Relaxed structures from a DFT study of Zr on Ge's site at the I3 (T2) stacking fault on (0001) in Ge (P63/mmc)

They can include metastable forms, forms that only their symmetry keeps from distorting, and reference structures, such as a clean host or a free molecule. Many lattices were held, and may come from another functional. Learned potentials proposed many of the starting structures, and made any amorphous part.

A periodic cell with the fault and a point defect at one site (191 Ge and 1 Zr atoms), relaxed in r2SCAN:
192
Lattice="11.9986 -6.9274 0 0 13.8548 0 0 0 26.3789" pbc="T T T"
Ge 9.988 -3.455 0.038
Ge 8.006 0.003 0.029
Ge 11.996 0.004 0.03
Ge 6.013 3.472 0.039
Ge 9.999 3.461 0.03
Ge 4.005 6.932 0.03
Ge 7.997 6.93 0.03
Ge 2.001 10.378 0.038
Ge 6.001 10.388 0.03
Ge 4.073 -0.04 0.107
Ge 2.001 3.548 0.107
Ge 11.929 6.888 0.108
Zr 2 1.156 2.224
Ge 9.999 -3.46 2.504
Ge 8.05 -0.014 2.495
Ge 11.986 0.054 2.496
Ge 9.963 3.429 2.496
Ge 6.006 3.469 2.505
Ge 7.95 6.914 2.496
Ge 4.012 6.98 2.495
Ge 2.003 10.39 2.505
Ge 6.039 10.354 2.496
Ge 4.211 -0.119 2.604
Ge 2.002 3.706 2.606
Ge 11.789 6.807 2.607
Ge 8.001 -2.309 3.34
Ge 9.999 1.156 3.346
Ge 8.003 4.621 3.342
Ge 2 8.084 3.341
Ge 6 8.082 3.346
Ge 11.933 -2.22 3.365
Ge 6.11 1.173 3.364
Ge 11.96 4.517 3.365
Ge 4.07 4.706 3.364
Ge 9.891 8.1 3.366
Ge 4.044 11.445 3.365
Ge 2.001 1.155 5.295
Ge 4.009 -2.299 5.825
Ge 8.001 -2.309 5.811
Ge 5.997 1.145 5.825
Ge 10 1.156 5.814
Ge 0.013 4.622 5.825
Ge 3.989 4.622 5.825
Ge 8 4.62 5.813
Ge 11.993 4.628 5.825
Ge 2.001 8.084 5.811
Ge 6 8.083 5.815
Ge 10.004 8.072 5.826
Ge 0.102 0.059 6.525
Ge 3.903 0.059 6.525
Ge 2.002 3.35 6.525
Ge 6.005 -3.461 6.645
Ge 10.002 -3.463 6.63
Ge 8.002 -0.001 6.644
Ge 6 3.465 6.629
Ge 9.999 3.466 6.645
Ge 0.004 6.932 6.645
Ge 3.999 6.931 6.645
Ge 8.001 6.927 6.646
Ge 2.003 10.394 6.63
Ge 0.023 0.014 9.027
Ge 3.977 0.014 9.027
Ge 2 3.437 9.027
Ge 6 -3.463 9.115
Ge 9.997 -3.463 9.102
Ge 7.998 -0.001 9.114
Ge 6.001 3.465 9.102
Ge 9.998 3.465 9.115
Ge 0.001 6.927 9.115
Ge 3.998 6.928 9.115
Ge 7.999 6.927 9.115
Ge 2 10.389 9.103
Ge 10.018 -5.78 9.905
Ge 3.995 -2.289 9.904
Ge 8 -2.31 9.937
Ge 5.979 1.148 9.904
Ge 1.999 1.154 9.916
Ge 9.998 1.154 9.939
Ge 0.015 4.604 9.904
Ge 3.983 4.605 9.904
Ge 7.996 4.617 9.938
Ge 1.999 8.084 9.938
Ge 5.998 8.082 9.94
Ge 0.003 11.566 9.904
Ge 10.007 -5.778 12.365
Ge 3.997 -2.299 12.365
Ge 8 -2.311 12.388
Ge 1.999 1.154 12.371
Ge 5.988 1.15 12.364
Ge 9.998 1.154 12.389
Ge 0.008 4.611 12.364
Ge 3.99 4.611 12.364
Ge 7.996 4.616 12.388
Ge 1.999 8.084 12.388
Ge 5.998 8.082 12.39
Ge 0 11.556 12.365
Ge 1.998 -1.152 13.205
Ge 5.996 -1.154 13.205
Ge 10.007 -1.161 13.204
Ge 0.001 2.306 13.205
Ge 3.994 2.306 13.204
Ge 7.988 2.302 13.204
Ge 11.996 2.319 13.204
Ge 1.998 5.77 13.205
Ge 5.988 5.767 13.205
Ge 9.999 5.773 13.206
Ge 3.998 9.247 13.204
Ge 8.006 9.23 13.204
Ge 11.997 -4.62 15.685
Ge 1.998 -1.155 15.685
Ge 5.996 -1.155 15.684
Ge 10.003 -1.159 15.685
Ge 3.996 2.308 15.684
Ge 7.991 2.304 15.685
Ge 11.996 2.315 15.685
Ge 1.998 5.771 15.684
Ge 5.991 5.769 15.685
Ge 9.997 5.772 15.685
Ge 3.997 9.243 15.685
Ge 8.002 9.231 15.685
Ge 10.002 -5.776 16.519
Ge 3.998 -2.305 16.519
Ge 7.999 -2.311 16.509
Ge 1.998 1.154 16.514
Ge 5.993 1.152 16.518
Ge 9.997 1.154 16.509
Ge 0.003 4.615 16.518
Ge 3.993 4.615 16.519
Ge 7.996 4.617 16.51
Ge 1.998 8.083 16.509
Ge 5.997 8.081 16.51
Ge -0.001 11.55 16.519
Ge 10.002 -5.774 18.975
Ge 3.996 -2.305 18.975
Ge 7.996 -2.309 18.964
Ge 1.998 1.154 18.971
Ge 5.992 1.153 18.974
Ge 9.997 1.154 18.964
Ge 0.001 4.614 18.974
Ge 3.995 4.614 18.975
Ge 7.999 4.618 18.964
Ge 1.998 8.08 18.964
Ge 5.998 8.081 18.964
Ge 0 11.55 18.975
Ge 5.997 -3.463 19.794
Ge 9.995 -3.462 19.796
Ge 0.006 0.004 19.814
Ge 3.992 0.004 19.814
Ge 7.997 0 19.793
Ge 1.999 3.456 19.813
Ge 6 3.465 19.797
Ge 9.999 3.464 19.794
Ge -0.001 6.926 19.794
Ge 3.998 6.926 19.794
Ge 7.999 6.928 19.794
Ge 1.999 10.388 19.796
Ge 6.001 -3.462 22.269
Ge 10 -3.463 22.271
Ge 0 0.001 22.299
Ge 4.001 0.001 22.299
Ge 8 0 22.269
Ge 2.001 3.466 22.298
Ge 6.001 3.465 22.271
Ge 9.999 3.465 22.269
Ge 0.002 6.929 22.269
Ge 4 6.93 22.269
Ge 8 6.928 22.27
Ge 2 10.392 22.271
Ge 9.995 -5.77 23.111
Ge 7.999 -2.309 23.102
Ge 11.995 -2.306 23.11
Ge 6.004 1.158 23.111
Ge 9.999 1.155 23.098
Ge 4.004 4.622 23.111
Ge 7.999 4.619 23.103
Ge 2 8.083 23.102
Ge 5.999 8.083 23.098
Ge 0 11.541 23.111
Ge 3.999 11.541 23.11
Ge 2 1.155 23.152
Ge 9.994 -5.758 25.583
Ge 7.992 -2.304 25.573
Ge 11.984 -2.31 25.582
Ge 6.006 1.169 25.582
Ge 10 1.156 25.567
Ge 4.015 4.618 25.583
Ge 8.007 4.623 25.573
Ge 2 8.074 25.573
Ge 6.001 8.083 25.567
Ge 0.009 11.535 25.583
Ge 3.991 11.534 25.582
Ge 2.001 1.156 25.666

A periodic cell with the fault and a point defect at one site (191 Ge and 1 Zr atoms), relaxed in r2SCAN:
192
Lattice="11.9986 -6.9274 0 0 13.8548 0 0 0 26.3789" pbc="T T T"
Ge 6.001 -3.466 0.017
Ge 9.998 -3.463 0.016
Ge 8.003 0.001 0.017
Ge 11.995 0.007 0.017
Ge 5.997 3.465 0.016
Ge 9.993 3.462 0.017
Ge 3.999 6.935 0.018
Ge 7.992 6.928 0.017
Ge 1.998 10.394 0.016
Ge 4.137 -0.078 2.425
Ge 1.997 3.627 2.424
Ge 11.854 6.846 2.425
Ge 10.001 -3.463 2.49
Ge 8.028 -0.006 2.489
Ge 11.986 0.035 2.488
Ge 9.975 3.441 2.489
Ge 5.995 3.464 2.49
Ge 7.965 6.922 2.489
Ge 4.006 6.96 2.489
Ge 1.999 10.397 2.49
Ge 6.02 10.367 2.489
Ge 8.001 -2.31 3.322
Ge 11.978 -2.261 3.325
Zr 1.996 1.156 3.309
Ge 6.044 1.151 3.325
Ge 9.996 1.156 3.334
Ge 7.994 4.619 3.323
Ge 11.967 4.581 3.326
Ge 4.016 4.663 3.325
Ge 1.997 8.089 3.322
Ge 5.997 8.083 3.334
Ge 9.949 8.078 3.326
Ge 4.028 11.509 3.325
Ge 4.003 -2.305 5.799
Ge 7.999 -2.308 5.795
Ge 5.998 1.151 5.8
Ge 9.997 1.157 5.8
Ge 0.003 4.623 5.799
Ge 3.993 4.623 5.8
Ge 7.996 4.62 5.796
Ge 11.991 4.622 5.8
Ge 1.998 8.085 5.795
Ge 5.997 8.084 5.8
Ge 9.997 8.078 5.8
Ge 1.998 1.156 5.921
Ge 6 -3.461 6.63
Ge 9.999 -3.462 6.624
Ge 7.999 0.001 6.631
Ge 5.997 3.465 6.624
Ge 9.996 3.466 6.631
Ge 0 6.931 6.63
Ge 3.998 6.932 6.63
Ge 7.997 6.929 6.631
Ge 1.999 10.395 6.624
Ge 4.017 -0.009 6.672
Ge 1.999 3.487 6.672
Ge 11.98 6.919 6.673
Ge 5.999 -3.463 9.105
Ge 9.999 -3.463 9.101
Ge 4.014 -0.008 9.138
Ge 7.999 0.001 9.105
Ge 11.996 0.004 9.104
Ge 1.997 3.484 9.138
Ge 5.995 3.464 9.102
Ge 9.995 3.464 9.105
Ge 3.997 6.931 9.105
Ge 7.995 6.928 9.105
Ge 11.981 6.92 9.138
Ge 1.997 10.395 9.101
Ge 7.998 -2.309 9.929
Ge 11.987 -2.301 9.943
Ge 1.997 1.156 9.93
Ge 6.006 1.16 9.943
Ge 9.996 1.156 9.932
Ge 4.005 4.626 9.944
Ge 7.994 4.618 9.93
Ge 11.994 4.609 9.943
Ge 1.997 8.085 9.93
Ge 5.996 8.083 9.932
Ge 9.986 8.087 9.943
Ge 3.998 11.536 9.943
Ge 9.993 -5.767 12.391
Ge 7.998 -2.307 12.382
Ge 11.991 -2.306 12.392
Ge 1.998 1.156 12.382
Ge 6.002 1.161 12.391
Ge 9.997 1.156 12.384
Ge 4.004 4.622 12.392
Ge 7.997 4.62 12.382
Ge 1.998 8.084 12.382
Ge 5.998 8.084 12.384
Ge 0 11.542 12.391
Ge 3.996 11.542 12.391
Ge 7.994 -4.615 13.214
Ge 11.997 -4.617 13.212
Ge 1.997 -1.153 13.212
Ge 5.997 -1.153 13.207
Ge 9.993 -1.151 13.214
Ge 3.997 2.31 13.212
Ge 8 2.313 13.214
Ge 11.996 2.306 13.214
Ge 1.997 5.774 13.208
Ge 6.001 5.776 13.214
Ge 9.997 5.774 13.207
Ge 3.997 9.234 13.214
Ge 7.996 -4.616 15.688
Ge 11.996 -4.617 15.687
Ge 1.997 -1.153 15.687
Ge 5.997 -1.153 15.683
Ge 9.996 -1.153 15.688
Ge 3.997 2.31 15.688
Ge 7.997 2.311 15.688
Ge 11.996 2.31 15.688
Ge 1.997 5.774 15.683
Ge 5.998 5.775 15.688
Ge 9.996 5.774 15.683
Ge 3.997 9.237 15.688
Ge 9.997 -5.772 16.512
Ge 3.999 -2.307 16.511
Ge 7.996 -2.306 16.511
Ge 1.998 1.156 16.514
Ge 5.998 1.155 16.511
Ge 9.997 1.156 16.512
Ge -0.001 4.621 16.512
Ge 3.997 4.621 16.512
Ge 7.999 4.621 16.511
Ge 11.996 4.621 16.512
Ge 1.998 8.082 16.511
Ge 5.998 8.084 16.512
Ge 3.998 -2.307 18.963
Ge 7.994 -2.307 18.959
Ge 11.997 -2.308 18.963
Ge 1.997 1.156 18.965
Ge 5.995 1.154 18.963
Ge 9.996 1.155 18.961
Ge 3.994 4.619 18.963
Ge 7.997 4.62 18.959
Ge 11.994 4.621 18.963
Ge 1.997 8.081 18.959
Ge 5.996 8.083 18.961
Ge 9.997 8.081 18.963
Ge 5.998 -3.463 19.786
Ge 9.995 -3.462 19.781
Ge -0.001 0.002 19.794
Ge 3.996 0.002 19.793
Ge 7.998 0.001 19.785
Ge 11.996 0.003 19.786
Ge 1.997 3.464 19.794
Ge 5.998 3.466 19.781
Ge 9.995 3.464 19.785
Ge 3.997 6.93 19.786
Ge 7.995 6.928 19.785
Ge 1.998 10.391 19.781
Ge 6.001 -3.465 22.257
Ge 9.992 -3.459 22.251
Ge 0.001 0.003 22.269
Ge 3.995 0.004 22.268
Ge 8.001 0 22.256
Ge 11.996 0.006 22.257
Ge 1.998 3.462 22.269
Ge 6.003 3.469 22.251
Ge 9.994 3.463 22.256
Ge 3.998 6.933 22.256
Ge 7.994 6.928 22.256
Ge 1.999 10.387 22.251
Ge 9.989 -5.767 23.078
Ge 7.995 -2.307 23.092
Ge 11.989 -2.303 23.078
Ge 1.997 1.156 23.119
Ge 6.004 1.16 23.078
Ge 9.996 1.156 23.091
Ge 4.004 4.623 23.078
Ge 7.998 4.621 23.092
Ge 11.996 4.611 23.078
Ge 1.997 8.082 23.092
Ge 5.996 8.083 23.091
Ge 3.998 11.539 23.078
Ge 11.981 -2.296 25.544
Ge 6.015 1.163 25.544
Ge 4.012 4.632 25.543
Ge 11.993 4.6 25.544
Ge 9.978 8.09 25.544
Ge 4 11.528 25.544
Ge 7.997 -2.308 25.564
Ge 1.997 1.156 25.603
Ge 9.996 1.156 25.562
Ge 7.995 4.619 25.564
Ge 1.997 8.084 25.564
Ge 5.997 8.083 25.563
Ge 4.038 -0.021 26.359
Ge 1.998 3.512 26.358
Ge 11.957 6.906 26.36

A periodic cell with the fault and a point defect at one site (191 Ge and 1 Zr atoms), relaxed in r2SCAN:
192
Lattice="11.9986 -6.9274 0 0 13.8548 0 0 0 26.3789" pbc="T T T"
Ge 6 -3.462 0.039
Ge 8.001 0.002 0.043
Ge 5.998 3.464 0.04
Ge 0.001 6.928 0.039
Ge 4.001 6.929 0.043
Ge 9.957 -3.36 0.063
Ge 4.109 -0.015 0.063
Ge 9.931 3.379 0.062
Ge 2.041 3.568 0.063
Ge 7.891 6.912 0.062
Ge 2.068 10.304 0.063
Ge 0 0.001 1.992
Ge 5.998 -3.462 2.509
Ge 9.99 -3.472 2.523
Ge 3.995 0.012 2.523
Ge 7.999 0.001 2.511
Ge 2.007 3.456 2.523
Ge 5.999 3.465 2.51
Ge 10.009 3.462 2.522
Ge 0 6.927 2.509
Ge 3.999 6.929 2.511
Ge 8.002 6.939 2.522
Ge 1.987 10.389 2.523
Ge 10.096 -5.83 3.222
Ge 1.899 1.098 3.222
Ge 11.997 4.734 3.223
Ge 3.996 -2.308 3.327
Ge 7.995 -2.309 3.342
Ge 11.997 -2.311 3.327
Ge 5.999 1.157 3.342
Ge 9.999 1.153 3.342
Ge 4.001 4.618 3.342
Ge 7.999 4.619 3.327
Ge 1.996 8.08 3.342
Ge 5.997 8.085 3.342
Ge 10.02 -5.785 5.723
Ge 1.975 1.142 5.723
Ge 11.997 4.646 5.723
Ge 4 -2.309 5.797
Ge 7.997 -2.309 5.809
Ge 5.998 1.156 5.809
Ge 9.998 1.155 5.809
Ge -0.001 4.621 5.797
Ge 3.999 4.618 5.809
Ge 7.996 4.618 5.797
Ge 1.998 8.083 5.81
Ge 5.998 8.083 5.809
Ge 5.997 -3.461 6.635
Ge 10.002 -3.483 6.603
Ge -0.001 0.001 6.616
Ge 3.98 0.009 6.603
Ge 7.999 0.001 6.64
Ge 1.996 3.444 6.603
Ge 6.001 3.466 6.635
Ge 10.015 3.478 6.603
Ge 0 6.927 6.635
Ge 3.999 6.929 6.64
Ge 8.018 6.936 6.603
Ge 1.983 10.406 6.603
Ge 5.995 -3.461 9.107
Ge 9.999 -3.473 9.085
Ge -0.001 0.001 9.091
Ge 3.99 0.005 9.085
Ge 7.998 0.001 9.112
Ge 1.998 3.455 9.085
Ge 6.001 3.466 9.107
Ge 10.006 3.47 9.085
Ge -0.001 6.924 9.107
Ge 3.998 6.928 9.112
Ge 8.007 6.932 9.085
Ge 1.991 10.397 9.085
Ge 10.001 -5.775 9.927
Ge 3.99 -2.305 9.921
Ge 8.002 -2.314 9.926
Ge 11.997 -2.318 9.921
Ge 1.994 1.153 9.927
Ge 5.99 1.154 9.926
Ge 9.999 1.161 9.926
Ge 3.993 4.613 9.926
Ge 8.005 4.623 9.92
Ge 11.997 4.623 9.927
Ge 1.995 8.089 9.926
Ge 6.004 8.081 9.926
Ge 10.001 -5.774 12.382
Ge 3.996 -2.306 12.378
Ge 8.003 -2.313 12.381
Ge 1.998 1.154 12.382
Ge 5.994 1.155 12.381
Ge 10.001 1.16 12.381
Ge 0 4.615 12.378
Ge 3.996 4.615 12.381
Ge 8.003 4.621 12.377
Ge 1.998 8.087 12.381
Ge 6.005 8.082 12.381
Ge 0 11.549 12.382
Ge 8.004 -4.621 13.215
Ge 1.998 -1.153 13.214
Ge 5.999 -1.157 13.205
Ge 10 -1.153 13.205
Ge -0.001 2.307 13.214
Ge 3.993 2.306 13.216
Ge 7.996 2.31 13.205
Ge 1.997 5.775 13.206
Ge 5.998 5.771 13.205
Ge 10 5.774 13.214
Ge -0.001 9.243 13.216
Ge 4.001 9.237 13.205
Ge 8.005 -4.622 15.697
Ge 2 -1.154 15.694
Ge 6 -1.156 15.684
Ge 10 -1.153 15.684
Ge 0 2.309 15.694
Ge 3.993 2.305 15.697
Ge 7.997 2.309 15.685
Ge 1.999 5.774 15.685
Ge 5.999 5.771 15.684
Ge 9.999 5.773 15.694
Ge 0 9.244 15.697
Ge 4.002 9.237 15.684
Ge 10.007 -5.777 16.533
Ge 4.002 -2.309 16.516
Ge 8.002 -2.309 16.515
Ge 1.993 1.151 16.533
Ge 5.999 1.153 16.515
Ge 9.999 1.157 16.515
Ge 0.001 4.62 16.516
Ge 3.998 4.619 16.515
Ge 7.998 4.618 16.516
Ge 2.002 8.084 16.515
Ge 6.001 8.081 16.515
Ge 0.001 11.555 16.533
Ge 9.998 -5.773 18.996
Ge 3.999 -2.309 18.969
Ge 7.998 -2.309 18.968
Ge 2.001 1.155 18.997
Ge 6 1.155 18.968
Ge 9.999 1.154 18.968
Ge 0 4.618 18.969
Ge 4 4.619 18.968
Ge 7.999 4.618 18.969
Ge 2 8.081 18.968
Ge 5.999 8.082 18.968
Ge 0 11.545 18.996
Ge 6 -3.463 19.796
Ge 9.999 -3.459 19.805
Ge 0.001 0.001 19.846
Ge 4.005 -0.002 19.805
Ge 8 0 19.794
Ge 2 3.469 19.805
Ge 6 3.464 19.796
Ge 9.995 3.462 19.805
Ge 0.001 6.928 19.796
Ge 4.001 6.928 19.794
Ge 7.996 6.925 19.805
Ge 2.005 10.389 19.805
Ge 6.008 -3.467 22.269
Ge 10.009 -3.45 22.279
Ge 4.007 -0.013 22.279
Ge 8 0.001 22.265
Ge 1.993 3.477 22.279
Ge 5.994 3.461 22.269
Ge 9.986 3.466 22.279
Ge 0.001 6.938 22.269
Ge 4.001 6.928 22.265
Ge 7.994 6.915 22.279
Ge 2.016 10.394 22.279
Ge 0.001 0.001 22.363
Ge 4.013 -2.316 23.115
Ge 7.999 -2.304 23.106
Ge 6.004 1.154 23.106
Ge 9.995 1.152 23.106
Ge 0.001 4.633 23.115
Ge 4.001 4.623 23.106
Ge 7.988 4.612 23.115
Ge 2.004 8.079 23.107
Ge 5.995 8.081 23.106
Ge 9.927 -5.73 23.183
Ge 2.072 1.197 23.182
Ge 0.001 11.463 23.183
Zr 0.003 0.002 25.299
Ge 4.002 -2.311 25.582
Ge 7.961 -2.27 25.572
Ge 11.997 -2.305 25.582
Ge 9.988 1.105 25.572
Ge 6.05 1.17 25.572
Ge 7.994 4.616 25.582
Ge 4.038 4.656 25.573
Ge 2.014 8.031 25.573
Ge 5.95 8.099 25.572
Ge 9.791 -5.652 25.683
Ge 2.213 1.278 25.68
Ge 0 11.306 25.682

A periodic cell with the fault and a point defect at one site (191 Ge and 1 Zr atoms), relaxed in r2SCAN:
192
Lattice="11.9986 -6.9274 0 0 13.8548 0 0 0 26.3789" pbc="T T T"
Ge 5.997 -3.461 0.02
Ge 9.97 -3.425 0.022
Zr 0.005 0 0.003
Ge 4.051 0.005 0.023
Ge 8.002 0 0.031
Ge 9.982 3.419 0.022
Ge 2.031 3.503 0.023
Ge 6.005 3.465 0.021
Ge 0.003 6.921 0.02
Ge 4.002 6.927 0.031
Ge 7.954 6.932 0.023
Ge 2.021 10.345 0.022
Ge 6 -3.464 2.493
Ge 9.996 -3.466 2.497
Ge 4.002 0.005 2.497
Ge 8.001 -0.001 2.497
Ge 2.007 3.461 2.497
Ge 6.003 3.464 2.493
Ge 10.005 3.46 2.497
Ge 0.002 6.925 2.493
Ge 4.001 6.927 2.497
Ge 8 6.932 2.497
Ge 1.998 10.387 2.497
Ge 0.001 -0.001 2.615
Ge 3.999 -2.309 3.321
Ge 7.998 -2.31 3.327
Ge 6.002 1.155 3.328
Ge 10 1.152 3.327
Ge 0.001 4.615 3.321
Ge 4.003 4.618 3.327
Ge 8.002 4.618 3.321
Ge 2 8.079 3.327
Ge 5.999 8.082 3.327
Ge 9.981 -5.763 3.368
Ge 2.018 1.163 3.368
Ge 0.001 11.523 3.368
Ge 9.985 -5.764 5.831
Ge 3.999 -2.309 5.797
Ge 7.999 -2.309 5.799
Ge 2.017 1.163 5.831
Ge 6.003 1.155 5.8
Ge 10 1.151 5.799
Ge 0.002 4.615 5.797
Ge 4.003 4.619 5.799
Ge 8.003 4.619 5.797
Ge 2.001 8.079 5.799
Ge 5.999 8.082 5.799
Ge 0.002 11.526 5.831
Ge 6 -3.463 6.628
Ge 10 -3.454 6.642
Ge 0.003 0 6.628
Ge 4.012 -0.004 6.642
Ge 8.001 0 6.63
Ge 2.004 3.474 6.642
Ge 6.004 3.465 6.628
Ge 9.994 3.457 6.642
Ge 0.002 6.925 6.628
Ge 4.002 6.927 6.63
Ge 7.992 6.924 6.642
Ge 2.011 10.384 6.642
Ge 6 -3.464 9.102
Ge 10.001 -3.46 9.112
Ge 0.002 -0.001 9.102
Ge 4.004 -0.003 9.112
Ge 8.001 -0.001 9.104
Ge 2.001 3.467 9.112
Ge 6.002 3.463 9.102
Ge 9.996 3.461 9.112
Ge 0.002 6.926 9.102
Ge 4.001 6.927 9.104
Ge 7.997 6.924 9.112
Ge 2.005 10.389 9.112
Ge 9.999 -5.774 9.93
Ge 4.002 -2.312 9.937
Ge 7.997 -2.31 9.931
Ge 2.001 1.154 9.93
Ge 6.002 1.155 9.931
Ge 10 1.151 9.931
Ge 0.001 4.619 9.937
Ge 4.003 4.618 9.931
Ge 7.998 4.616 9.937
Ge 2 8.078 9.931
Ge 5.998 8.083 9.931
Ge 0.001 11.544 9.929
Ge 10.001 -5.773 12.381
Ge 4.002 -2.31 12.386
Ge 8 -2.31 12.382
Ge 2.002 1.154 12.381
Ge 6.002 1.156 12.382
Ge 10.002 1.153 12.381
Ge 0.002 4.619 12.386
Ge 4.003 4.618 12.382
Ge 8.001 4.618 12.386
Ge 2.001 8.081 12.381
Ge 6.001 8.083 12.381
Ge 0.002 11.546 12.381
Ge 8.001 -4.619 13.208
Ge 2.001 -1.155 13.208
Ge 6.001 -1.153 13.207
Ge 9.999 -1.156 13.207
Ge 0.001 2.308 13.208
Ge 4 2.308 13.208
Ge 8.002 2.307 13.207
Ge 2.003 5.772 13.207
Ge 6 5.774 13.207
Ge 10.001 5.773 13.208
Ge 0.001 9.237 13.208
Ge 4 9.235 13.207
Ge 8.002 -4.619 15.685
Ge 2 -1.155 15.684
Ge 6.001 -1.153 15.68
Ge 9.999 -1.156 15.679
Ge 0.002 2.307 15.684
Ge 4 2.308 15.685
Ge 8.002 2.307 15.679
Ge 2.003 5.771 15.679
Ge 6.001 5.774 15.679
Ge 10.002 5.773 15.684
Ge 0.002 9.237 15.685
Ge 4 9.235 15.68
Ge 10.003 -5.774 16.515
Ge 4.003 -2.31 16.502
Ge 7.999 -2.308 16.506
Ge 2.001 1.153 16.515
Ge 6.004 1.156 16.506
Ge 10.002 1.152 16.506
Ge 0.003 4.619 16.502
Ge 4.005 4.619 16.506
Ge 8 4.617 16.502
Ge 2.002 8.079 16.506
Ge 6 8.084 16.506
Ge 0.002 11.547 16.515
Ge 10.003 -5.776 18.968
Ge 4.006 -2.313 18.95
Ge 7.997 -2.308 18.955
Ge 9.999 1.149 18.955
Ge 1.998 1.152 18.968
Ge 6.004 1.155 18.955
Ge 0.001 4.623 18.95
Ge 4.004 4.62 18.955
Ge 7.995 4.614 18.951
Ge 2.002 8.076 18.955
Ge 5.997 8.083 18.955
Ge 0.001 11.548 18.968
Ge 6.003 -3.465 19.787
Ge 10.001 -3.457 19.773
Ge 0.002 -0.001 19.815
Ge 4.009 -0.005 19.773
Ge 8.001 0 19.786
Ge 2.002 3.471 19.773
Ge 6 3.462 19.787
Ge 9.994 3.459 19.773
Ge 0.002 6.928 19.787
Ge 4.002 6.927 19.786
Ge 7.994 6.923 19.773
Ge 2.009 10.386 19.773
Ge 9.999 -3.444 22.241
Ge 4.021 -0.007 22.241
Ge 2.006 3.483 22.241
Ge 9.986 3.451 22.241
Ge 7.984 6.92 22.241
Ge 2.018 10.379 22.241
Ge 6.002 -3.464 22.262
Ge 0.003 0 22.302
Ge 8.002 0 22.26
Ge 6.003 3.464 22.262
Ge 0.003 6.927 22.262
Ge 4.003 6.927 22.26
Ge 9.96 -5.75 23.057
Ge 4.001 -2.309 23.092
Ge 7.998 -2.305 23.094
Ge 9.999 1.149 23.094
Ge 2.043 1.178 23.057
Ge 6.007 1.155 23.094
Ge 0.002 4.617 23.092
Ge 4.005 4.622 23.094
Ge 8.002 4.618 23.092
Ge 2.003 8.076 23.094
Ge 5.996 8.082 23.094
Ge 0.002 11.498 23.057
Ge 9.86 -5.693 25.503
Ge 2.146 1.238 25.502
Ge 0.002 11.383 25.502
Ge 3.997 -2.308 25.566
Ge 7.978 -2.284 25.566
Ge 9.993 1.123 25.566
Ge 6.034 1.161 25.566
Ge 0.001 4.613 25.566
Ge 4.024 4.642 25.566
Ge 8.003 4.619 25.566
Ge 2.013 8.048 25.565
Ge 5.97 8.09 25.566
